Relaxed point defects in CsNa2SbSe4 (I-42m)

Each is one defect in a periodic cell, named by the atoms that it adds and removes. Nearby atoms may have rearranged, and its site needn't be the most stable one. Unless it was free, the lattice is the bulk crystal's, which may come from another functional.

As in place of one Se atom (AsCs6Na12Sb6Se23, charge +1), relaxed in r2SCAN+rVV10:
48
Lattice="-7.6541 0 8.981 -7.6541 0 -8.981 -3.827 -11.4811 -4.4905" pbc="T T T"
Sb -11.733 -11.111 -9.058
Se -9.969 -5.208 -7.56
Se -13.007 -9.959 -7.245
Na -7.571 -11.422 -6.685
Na -11.48 -7.521 -6.657
Se -9.093 -9.059 -5.928
Se -13.914 -6.16 -5.921
Na -7.802 -3.819 -5.923
Se -5.962 -6.292 -5.809
Se -9.42 -1.317 -5.621
As -5.195 -0.248 -5.322
Cs -11.355 -11.443 -4.465
Sb -15.258 -7.692 -4.511
Sb -7.594 -7.67 -4.509
Cs -11.578 -3.883 -4.385
Se -6.188 -1.297 -3.331
Na -4.182 -7.274 -3.244
Se -9.004 -6.105 -3.196
Se -6.271 -9.228 -3.074
Se -13.814 -9.088 -3.05
Se -16.802 -6.288 -3.145
Na -11.603 -0.09 -3.063
Na -11.379 -7.622 -2.289
Na -15.367 -4.012 -1.97
Se -5.312 -5.239 -1.481
Se -2.424 -2.389 -1.403
Se -9.988 -10.027 -1.27
Se -12.853 -5.324 -1.312
Se -10.217 -2.15 -1.334
Na -8 -4.071 -1.119
Cs -0.144 -0.031 -0.05
Sb -11.642 -11.426 -0.027
Cs -15.327 -7.66 -0.047
Cs -7.512 -7.723 -0.01
Sb -3.857 -3.869 -0.002
Sb -11.526 -3.76 0.191
Na -11.194 -0.052 0.511
Se -9.661 -5.176 1.194
Se -5.419 -2.487 1.36
Se -12.915 -9.894 1.452
Na -11.157 -7.612 1.879
Se -13.219 -1.774 2.001
Na -4.004 -0.092 2.039
Na -7.73 -3.651 2.797
Se -9.393 -1.168 2.98
Se -9.024 -9.307 3.176
Cs -11.359 -3.797 4.454
Se -6.476 -1.615 5.746
